Relaxed structures from a DFT study of these cases:
- Hf on Al's site paired with interstitial Al in Al3Hf (I4/mmm)
- Hf on Al's site in Al3Hf (I4/mmm)
- Al on Hf's site in Al3Hf (I4/mmm)
- Hf vacancy in Al3Hf (I4/mmm)
- Al vacancy in Al3Hf (I4/mmm)
- interstitial Hf in Al3Hf (I4/mmm)

They can include metastable forms and reference structures, such as a clean host or a free molecule. Learned potentials proposed many of the starting structures, and made any amorphous part.

A periodic cell (Al82Hf26), relaxed in r2SCAN:
108
Lattice="-11.7659 0 0 0 11.7659 0 5.883 -5.883 -13.2842" pbc="T T T"
Al 0.006 -3.922 -13.274
Al 3.916 -3.922 -13.277
Hf -5.874 -1.97 -13.255
Hf -1.97 -1.971 -13.255
Al -3.922 0.006 -13.276
Al -3.922 3.916 -13.275
Hf -5.874 5.892 -13.255
Hf -1.97 5.892 -13.255
Al -3.922 -3.922 -13.245
Al 1.961 -3.922 -11.071
Al 0.009 -1.949 -11.062
Al 3.912 -1.948 -11.062
Al -5.896 0.009 -11.062
Al -1.949 0.009 -11.062
Al 1.961 0.006 -11.075
Al -3.922 1.961 -11.071
Al 0.006 1.961 -11.075
Al 3.916 1.961 -11.075
Al -5.896 3.912 -11.062
Al -1.949 3.912 -11.062
Al 1.961 3.916 -11.075
Al 0.009 5.87 -11.062
Al 3.912 5.87 -11.062
Al -5.923 -3.922 -11.044
Al -1.923 -3.922 -11.042
Al -3.922 -1.922 -11.044
Al -3.922 5.844 -11.043
Al -3.928 -3.918 -8.857
Hf 0.016 -3.922 -8.856
Hf 3.906 -3.922 -8.857
Al -5.874 -1.97 -8.855
Al -1.972 -1.974 -8.856
Al 1.961 -1.957 -8.857
Hf -3.922 0.015 -8.856
Hf 0.007 0.007 -8.857
Hf 3.913 0.008 -8.856
Al -5.888 1.961 -8.856
Al -1.957 1.961 -8.856
Al 1.96 1.961 -8.857
Hf -3.922 3.906 -8.856
Hf 0.006 3.915 -8.856
Hf 3.914 3.914 -8.856
Al -5.872 5.893 -8.857
Al -1.975 5.897 -8.857
Al 1.961 5.878 -8.856
Al -7.854 -1.948 -6.651
Al -3.922 -1.921 -6.669
Al 0.009 -1.948 -6.651
Al -5.896 0.01 -6.651
Al -1.948 0.009 -6.651
Al -5.896 3.913 -6.651
Al -1.949 3.913 -6.651
Al -3.922 5.844 -6.67
Al -7.854 5.87 -6.651
Al 0.009 5.87 -6.651
Al -5.923 7.844 -6.669
Al -1.923 7.844 -6.671
Al 1.961 0.006 -6.637
Al -7.851 1.961 -6.637
Al -3.922 1.961 -6.642
Al 0.006 1.961 -6.638
Al 1.961 3.916 -6.638
Al 1.961 7.844 -6.642
Hf -5.874 -1.97 -4.458
Hf -1.97 -1.97 -4.458
Hf -5.874 5.892 -4.458
Hf -1.971 5.892 -4.458
Al -3.922 7.844 -4.468
Hf -9.805 -1.956 -4.423
Al -7.842 -0.003 -4.418
Al -3.922 0.006 -4.436
Al -0.003 -0.003 -4.419
Hf -9.805 1.961 -4.415
Hf -5.889 1.961 -4.423
Hf -1.956 1.961 -4.423
Al -7.842 3.924 -4.419
Al -3.922 3.916 -4.438
Al -0.003 3.925 -4.42
Hf -9.805 5.877 -4.423
Al -7.85 7.844 -4.436
Al 0.006 7.844 -4.438
Al -9.805 0 -2.204
Al -5.882 0.001 -2.214
Al -1.963 0.001 -2.214
Al -7.845 1.961 -2.204
Al -3.922 1.961 -2.214
Al 0 1.961 -2.204
Al -9.805 3.921 -2.204
Al -5.882 3.92 -2.214
Al -1.963 3.921 -2.215
Al -7.846 5.884 -2.214
Al -3.922 5.883 -2.225
Al 0.001 5.884 -2.215
Al -9.805 7.844 -2.214
Al -5.882 7.844 -2.225
Al -1.962 7.844 -2.225
Al -7.846 9.804 -2.214
Al -3.922 9.804 -2.225
Al 0.001 9.803 -2.214
Hf -3.922 3.927 -0.006
Al -5.886 5.88 -0.009
Al -1.959 5.88 -0.01
Hf -7.838 7.844 -0.006
Hf -3.922 7.844 -0.013
Hf -0.006 7.844 -0.006
Al -5.886 9.807 -0.009
Al -1.959 9.807 -0.01
Hf -3.922 11.76 -0.006

A periodic cell (Al80Hf28), relaxed in r2SCAN:
108
Lattice="-11.7659 0 0 0 11.7659 0 5.883 -5.883 -13.2842" pbc="T T T"
Al -3.923 -3.922 -13.25
Al 0.001 -3.922 -13.279
Al 3.92 -3.921 -13.279
Hf -5.88 -1.964 -13.272
Hf -1.965 -1.965 -13.272
Al -3.922 0.001 -13.279
Al -3.923 3.922 -13.279
Hf -5.881 5.887 -13.272
Hf -1.965 5.887 -13.272
Al -5.882 -3.922 -11.053
Al -1.963 -3.923 -11.052
Al 1.961 -3.922 -11.07
Al -3.922 -1.964 -11.053
Al 0.001 -1.963 -11.07
Al 3.919 -1.963 -11.07
Al -5.881 0.002 -11.07
Al -1.963 0.002 -11.07
Al 1.96 0.002 -11.087
Al -3.922 1.961 -11.07
Al 0.001 1.961 -11.088
Al 3.919 1.961 -11.088
Al -5.882 3.92 -11.07
Al -1.964 3.921 -11.07
Al 1.961 3.919 -11.088
Al -3.923 5.885 -11.053
Al 0.002 5.885 -11.07
Al 3.92 5.884 -11.07
Al 1.96 -1.962 -8.861
Hf 0.002 0.003 -8.868
Hf 3.918 0.003 -8.868
Al -5.882 1.96 -8.861
Al -1.963 1.961 -8.861
Al 1.96 1.96 -8.89
Hf 0.003 3.918 -8.868
Hf 3.918 3.918 -8.868
Al 1.961 5.883 -8.861
Al -5.886 -1.958 -8.845
Al -1.958 -1.959 -8.843
Hf -3.922 -0.004 -8.85
Hf -3.923 3.925 -8.85
Al -5.887 5.88 -8.845
Al -1.958 5.88 -8.844
Hf -7.842 7.844 -8.85
Hf -3.923 7.843 -8.811
Hf -0.003 7.844 -8.849
Al 0.019 -1.951 -6.654
Al -7.865 -1.95 -6.654
Al -5.893 0.02 -6.654
Al -1.951 0.02 -6.653
Al 1.96 0.013 -6.656
Al -7.857 1.96 -6.656
Al -3.922 1.961 -6.652
Al 0.012 1.961 -6.656
Al -5.894 3.901 -6.654
Al -1.951 3.902 -6.654
Al 1.961 3.908 -6.656
Al -7.865 5.872 -6.654
Al 0.02 5.872 -6.654
Al 1.96 7.844 -6.652
Al -3.922 -1.925 -6.619
Al -3.924 5.847 -6.62
Al -5.921 7.844 -6.62
Al -1.925 7.843 -6.62
Hf 1.96 -1.959 -4.428
Hf -5.968 -1.877 -4.428
Hf -1.877 -1.878 -4.428
Al -7.876 0.031 -4.428
Al -3.922 0.002 -4.427
Al 0.029 0.031 -4.428
Hf -5.884 1.961 -4.428
Hf -1.961 1.961 -4.428
Hf 1.96 1.96 -4.428
Al -7.876 3.89 -4.428
Al -3.923 3.919 -4.431
Al 0.03 3.891 -4.427
Hf -5.969 5.799 -4.428
Hf -1.878 5.799 -4.429
Hf 1.961 5.881 -4.428
Al -7.848 7.845 -4.429
Hf -3.923 7.843 -4.429
Al 0.003 7.843 -4.428
Al -9.806 0.013 -2.2
Al -5.893 0.02 -2.202
Al -1.951 0.02 -2.202
Al -7.858 1.961 -2.2
Al -3.922 1.962 -2.204
Al 0.012 1.961 -2.2
Al -9.805 3.909 -2.2
Al -5.894 3.901 -2.202
Al -1.952 3.902 -2.202
Al -3.924 5.847 -2.237
Al -7.865 5.872 -2.202
Al 0.02 5.872 -2.202
Al -9.805 7.844 -2.204
Al -5.92 7.845 -2.236
Al -1.926 7.843 -2.236
Al -7.865 9.816 -2.202
Al -3.922 9.841 -2.236
Al 0.019 9.816 -2.202
Hf -3.922 -0.003 -0.006
Hf -3.923 3.926 -0.006
Al -5.887 5.88 -0.013
Al -1.958 5.88 -0.01
Hf -7.842 7.845 -0.006
Hf -3.923 7.844 -0.045
Hf -0.003 7.843 -0.006
Al -5.886 9.808 -0.01
Al -1.958 9.807 -0.015

A periodic cell (Al80Hf28), relaxed in r2SCAN:
108
Lattice="-11.7659 0 0 0 11.7659 0 5.883 -5.883 -13.2842" pbc="T T T"
Al 3.921 0.001 -13.28
Hf -5.881 1.961 -13.273
Hf 1.957 1.961 -13.273
Al 3.921 3.921 -13.28
Al -5.886 -3.922 -11.065
Al -1.962 -3.922 -11.097
Al 1.961 -3.922 -11.065
Al -3.912 -1.952 -11.072
Al -0.012 -1.952 -11.072
Al 3.921 -1.959 -11.066
Al -5.888 0 -11.069
Al -1.962 0.011 -11.081
Al 1.963 0 -11.069
Al -3.929 1.961 -11.077
Al 0.005 1.961 -11.077
Al 3.921 1.961 -11.073
Al -5.888 3.922 -11.069
Al -1.962 3.911 -11.081
Al 1.963 3.922 -11.069
Al -3.912 5.875 -11.072
Al -0.012 5.875 -11.072
Al 3.921 5.882 -11.066
Hf -3.949 -3.922 -8.875
Hf 0.024 -3.922 -8.874
Al -1.962 -1.961 -8.892
Hf -3.926 0.017 -8.867
Hf 0.002 0.017 -8.867
Hf 3.921 0.009 -8.856
Al -5.888 1.961 -8.861
Al -1.962 1.961 -8.869
Al 1.964 1.961 -8.861
Hf -3.926 3.905 -8.867
Hf 0.002 3.906 -8.867
Hf 3.921 3.913 -8.856
Al -1.962 5.883 -8.893
Al -5.895 -1.941 -8.847
Al 1.971 -1.941 -8.847
Al -5.895 5.863 -8.847
Al 1.971 5.864 -8.847
Hf -7.845 7.844 -8.845
Al -1.962 -0.014 -6.659
Al -1.962 3.936 -6.659
Al -7.845 -1.957 -6.641
Al -3.974 -1.91 -6.642
Al 0.049 -1.911 -6.642
Al -5.894 0.01 -6.642
Al 1.97 0.01 -6.642
Al -7.845 1.961 -6.642
Al -3.927 1.961 -6.642
Al 0.003 1.961 -6.642
Al -5.894 3.912 -6.642
Al 1.97 3.912 -6.642
Al -3.974 5.832 -6.642
Al 0.049 5.833 -6.642
Al -7.845 5.88 -6.641
Al -5.87 7.844 -6.625
Hf -1.963 7.844 -6.642
Al 1.946 7.844 -6.625
Hf -1.962 -1.935 -4.409
Al -7.845 0.004 -4.422
Al -3.943 0.012 -4.437
Al 0.019 0.011 -4.437
Hf -9.797 1.961 -4.428
Hf -5.893 1.961 -4.428
Hf -1.962 1.961 -4.438
Al -7.845 3.918 -4.422
Al -3.943 3.911 -4.437
Al 0.019 3.911 -4.437
Hf -9.789 5.88 -4.416
Hf -5.901 5.88 -4.417
Hf -1.962 5.858 -4.409
Al -7.845 7.844 -4.415
Al -3.923 7.844 -4.39
Al -0.001 7.844 -4.392
Hf -9.789 9.808 -4.416
Hf -5.901 9.808 -4.417
Al -9.806 0.004 -2.214
Al -5.884 0.004 -2.214
Al -1.962 0.002 -2.218
Al -7.845 1.961 -2.21
Al -3.925 1.961 -2.217
Al 0 1.961 -2.217
Al -9.806 3.919 -2.214
Al -5.884 3.919 -2.214
Al -1.962 3.921 -2.218
Al -7.845 5.878 -2.206
Al -3.932 5.894 -2.211
Al 0.008 5.894 -2.211
Al -9.795 7.844 -2.202
Al -5.895 7.844 -2.202
Al -1.962 7.844 -2.186
Al -7.845 9.811 -2.206
Al -3.932 9.794 -2.211
Al 0.008 9.794 -2.211
Hf -7.845 -0.002 -0.011
Hf -3.922 0.001 0
Hf -0.002 0.001 0
Al -9.805 1.961 -0.004
Al -5.885 1.961 -0.004
Al -1.962 1.961 0
Hf -7.845 3.925 -0.011
Hf -3.922 3.921 0
Hf -0.002 3.921 0
Al -9.805 5.884 0.001
Al -5.885 5.884 0.001
Hf -7.845 7.844 0
Al -9.805 9.805 0
Al -5.885 9.804 0

A periodic cell (Al81Hf28), relaxed in r2SCAN:
109
Lattice="-11.7659 0 0 0 11.7659 0 5.883 -5.883 -13.2842" pbc="T T T"
Hf -5.859 -1.965 -13.256
Hf -1.983 -1.965 -13.256
Al -3.921 0.011 -13.268
Al -3.921 3.917 -13.26
Al 3.94 3.925 -13.283
Hf -5.864 5.873 -13.264
Hf -1.978 5.873 -13.264
Hf 1.962 5.856 -13.268
Al -3.921 -3.934 -13.233
Al -0.015 -3.94 -13.232
Al 3.938 -3.94 -13.232
Al -0.014 0.01 -13.248
Al 3.937 0.01 -13.248
Al -5.882 -3.924 -11.056
Al -1.961 -3.924 -11.056
Al 1.962 -3.921 -11.079
Al -3.921 -1.965 -11.059
Al 0.007 -1.965 -11.082
Al 3.916 -1.965 -11.082
Al -5.883 0.001 -11.074
Al -1.959 0.001 -11.074
Al 1.962 -0.005 -11.098
Al -3.921 1.962 -11.065
Al 0.001 1.959 -11.088
Al 3.922 1.959 -11.088
Al -5.876 3.918 -11.062
Al -1.966 3.918 -11.062
Al 1.962 3.918 -11.085
Al 0 5.884 -11.07
Al 3.924 5.884 -11.07
Al -3.921 5.878 -11.046
Hf 0.007 -3.914 -8.858
Hf 3.916 -3.914 -8.858
Al -5.899 -1.958 -8.861
Al -1.943 -1.958 -8.86
Al 1.962 -1.966 -8.884
Hf -3.921 -0.027 -8.876
Hf 0.018 -0.01 -8.88
Hf 3.905 -0.01 -8.88
Al -5.898 1.943 -8.912
Al -1.945 1.943 -8.911
Al 1.962 1.949 -8.911
Hf 0.024 3.918 -8.888
Hf 3.9 3.918 -8.888
Al -5.896 5.893 -8.896
Al -1.946 5.893 -8.896
Al 1.962 5.894 -8.876
Hf -3.921 -3.896 -8.84
Hf -3.921 3.919 -8.791
Al -3.921 1.718 -6.767
Al -6.118 3.904 -6.763
Al -1.724 3.903 -6.763
Al -7.876 -1.956 -6.653
Al 0.033 -1.956 -6.653
Al -5.941 -0.009 -6.664
Al -1.901 -0.009 -6.665
Al 1.962 -0.006 -6.654
Al -7.889 1.921 -6.667
Al 0.047 1.921 -6.667
Al 1.962 3.914 -6.656
Al -7.88 5.912 -6.657
Al 0.037 5.912 -6.657
Al -3.921 6.082 -6.744
Al -3.921 -1.911 -6.626
Al -5.942 7.875 -6.628
Al -1.901 7.875 -6.628
Al 1.962 7.851 -6.65
Al -3.921 3.892 -5.633
Hf -5.976 -1.873 -4.43
Hf -1.867 -1.873 -4.43
Al -7.861 0.048 -4.429
Al -3.921 -0.023 -4.429
Al 0.018 0.049 -4.43
Hf -5.814 2.021 -4.43
Hf -2.028 2.021 -4.43
Hf 1.962 1.957 -4.43
Al -7.884 3.892 -4.43
Al 0.042 3.892 -4.429
Hf -5.874 5.722 -4.43
Hf -1.968 5.722 -4.43
Hf 1.962 5.888 -4.43
Al -7.818 7.819 -4.43
Al -0.024 7.819 -4.43
Hf -3.921 7.872 -4.43
Hf 1.962 9.798 -4.43
Al -3.921 3.892 -3.227
Al -9.804 -0.006 -2.206
Al -5.941 -0.009 -2.195
Al -1.901 -0.009 -2.195
Al -7.889 1.921 -2.192
Al 0.047 1.921 -2.192
Al -9.804 3.914 -2.204
Al -7.88 5.912 -2.203
Al 0.037 5.912 -2.203
Al -9.804 7.851 -2.21
Al -5.942 7.875 -2.232
Al -1.901 7.876 -2.232
Al -7.876 9.809 -2.206
Al 0.033 9.81 -2.206
Al -3.921 9.854 -2.233
Al -3.921 1.718 -2.093
Al -6.118 3.904 -2.096
Al -1.724 3.903 -2.096
Al -3.921 6.082 -2.116
Hf -3.921 3.919 -0.069
Hf -11.759 7.852 -0.001
Hf -7.85 7.852 -0.001
Hf -3.921 7.87 -0.019
Al -5.899 9.808 0.001

A periodic cell (Al81Hf28), relaxed in r2SCAN:
109
Lattice="-11.7659 0 0 0 11.7659 0 5.883 -5.883 -13.2842" pbc="T T T"
Al 0.029 -3.889 -13.262
Al -3.886 0.027 -13.262
Hf 1.891 1.889 -13.165
Al 3.898 3.896 -13.002
Al 3.917 -0.008 -12.319
Al -0.006 3.914 -12.32
Al -5.853 -3.936 -11.102
Al -1.993 -3.926 -11.089
Al 1.966 -3.913 -11.08
Al -3.923 -1.995 -11.089
Al -0.031 -1.996 -11.081
Al -1.993 -0.034 -11.081
Al -3.91 1.963 -11.08
Al -5.834 3.931 -11.062
Al -3.933 5.91 -11.102
Al 3.933 5.929 -11.062
Al 3.941 -2.124 -10.985
Al -5.723 0.004 -10.981
Al -2.122 3.938 -10.985
Al 0.006 6.04 -10.98
Al 1.82 -0.063 -10.942
Al -0.06 1.818 -10.942
Al 3.967 2.07 -10.91
Al 2.073 3.964 -10.91
Hf -3.924 -3.927 -8.88
Hf -0.001 -3.916 -8.857
Al -1.967 -1.97 -8.859
Hf -7.829 -0.011 -8.884
Hf -3.914 -0.004 -8.857
Hf -3.924 3.934 -8.853
Hf -0.009 3.934 -8.884
Al -5.871 5.892 -8.862
Hf -7.829 7.839 -8.853
Al -5.867 -1.969 -8.824
Al 1.965 -1.975 -8.805
Hf -0.011 -0.014 -8.842
Al -5.864 1.964 -8.785
Al -1.973 1.962 -8.805
Al 1.963 1.96 -8.778
Hf -7.823 3.94 -8.826
Al -1.967 5.896 -8.824
Al 1.966 5.899 -8.785
Al 0.04 -1.958 -6.675
Al -3.925 -1.918 -6.697
Al -1.955 0.037 -6.675
Al 1.976 0.007 -6.651
Al -7.838 1.957 -6.655
Al 0.01 1.973 -6.651
Al -5.877 3.924 -6.652
Al 1.96 3.925 -6.655
Al -7.839 5.886 -6.652
Al -3.909 5.87 -6.675
Al -1.915 7.838 -6.697
Al -5.893 7.854 -6.675
Al -7.831 -1.953 -6.646
Al -5.874 0 -6.641
Al -3.914 1.958 -6.642
Al -1.95 3.933 -6.646
Al 0.003 5.889 -6.641
Al 1.96 7.849 -6.642
Al -3.894 7.87 -4.807
Hf -1.888 -1.89 -4.604
Hf 1.97 -1.951 -4.454
Al -7.833 0.007 -4.492
Hf -5.877 1.979 -4.467
Hf -1.949 1.967 -4.454
Hf 1.969 1.967 -4.452
Al -7.851 3.912 -4.471
Al -3.912 3.924 -4.49
Al 0.01 3.93 -4.492
Hf -9.784 5.886 -4.467
Hf -5.899 5.864 -4.483
Al -7.839 7.851 -4.491
Al -3.9 -0.014 -4.35
Al 0.039 0.036 -4.441
Hf -1.967 5.914 -4.383
Hf -5.85 9.796 -4.383
Al -0.012 7.864 -4.349
Al -2.002 -0.06 -2.264
Al -5.928 0.287 -2.308
Al -1.943 3.844 -2.289
Al -4.143 5.792 -2.329
Al 0.29 5.836 -2.308
Al -5.972 7.62 -2.328
Hf -2.926 8.836 -2.297
Al -7.919 9.82 -2.289
Al -0.056 9.761 -2.264
Al -9.836 -0.013 -2.237
Al -0.01 1.927 -2.237
Al -7.911 1.963 -2.23
Al -3.884 1.988 -2.227
Al -5.936 3.85 -2.219
Al -9.8 3.852 -2.23
Al -7.913 5.827 -2.219
Al -9.775 7.879 -2.227
Al -1.947 6.346 -1.457
Al -5.415 9.816 -1.458
Al -1.968 1.944 -0.059
Al -9.819 9.795 -0.059
Al -9.827 1.936 -0.025
Hf -7.873 3.89 -0.009
Hf -3.853 3.997 -0.011
Hf -0.054 3.997 -0.022
Al -5.94 5.824 -0.01
Hf -0.048 7.809 -0.006
Hf -7.766 7.91 -0.011
Hf -7.767 11.71 -0.021
Hf -3.955 11.716 -0.006
Hf -0.02 11.743 -0.017
